Relaxed crystal structures

Tl2PbCdSe4 (I222), relaxed in r2SCAN+rVV10:
{"group": "I222", "cell": {"a": 7.765, "b": 7.729, "c": 7.003}, "sites": [["Cd", "2a", 0, 0, 0], ["Tl", "2c", 0, 0, 0.5], ["Pb", "2b", 0.5, 0, 0], ["Tl", "2d", 0, 0.5, 0], ["Se", "8k", 0.1844, 0.1894, 0.2509]]}

Tl2PbCdSe4 (P3m1), relaxed in r2SCAN+rVV10:
{"group": "P3m1", "cell": {"a": 4.298, "c": 15.17}, "sites": [["Pb", "1a", 0, 0, 0], ["Se", "1b", "1/3", "2/3", 0.1049], ["Cd", "1b", "1/3", "2/3", 0.273], ["Se", "1c", "2/3", "1/3", 0.3478], ["Tl", "1a", 0, 0, 0.4796], ["Se", "1b", "1/3", "2/3", 0.6268], ["Tl", "1c", "2/3", "1/3", 0.7138], ["Se", "1c", "2/3", "1/3", 0.8813]]}

Tl2PbCdSe4 (C2), relaxed in r2SCAN+rVV10:
{"group": "C2", "cell": {"a": 11.081, "b": 7.069, "c": 7.834, "beta": 135.12}, "sites": [["Tl", "2a", 0, 0, 0], ["Tl", "2b", 0, 0.432, 0.5], ["Pb", "2a", 0, 0.508, 0], ["Cd", "2b", 0, 0.9323, 0.5], ["Se", "4c", 0.1727, 0.6816, 0.8673], ["Se", "4c", 0.1929, 0.1819, 0.5188]]}

PbCdIn2Te4 (C2), relaxed in r2SCAN+rVV10:
{"group": "C2", "cell": {"a": 11.822, "b": 7.306, "c": 8.329, "beta": 134.96}, "sites": [["In", "2a", 0, 0, 0], ["In", "2b", 0, 0.4069, 0.5], ["Pb", "2a", 0, 0.5823, 0], ["Cd", "2b", 0, 0.9088, 0.5], ["Te", "4c", 0.1967, 0.6527, 0.8672], ["Te", "4c", 0.1712, 0.1606, 0.4739]]}
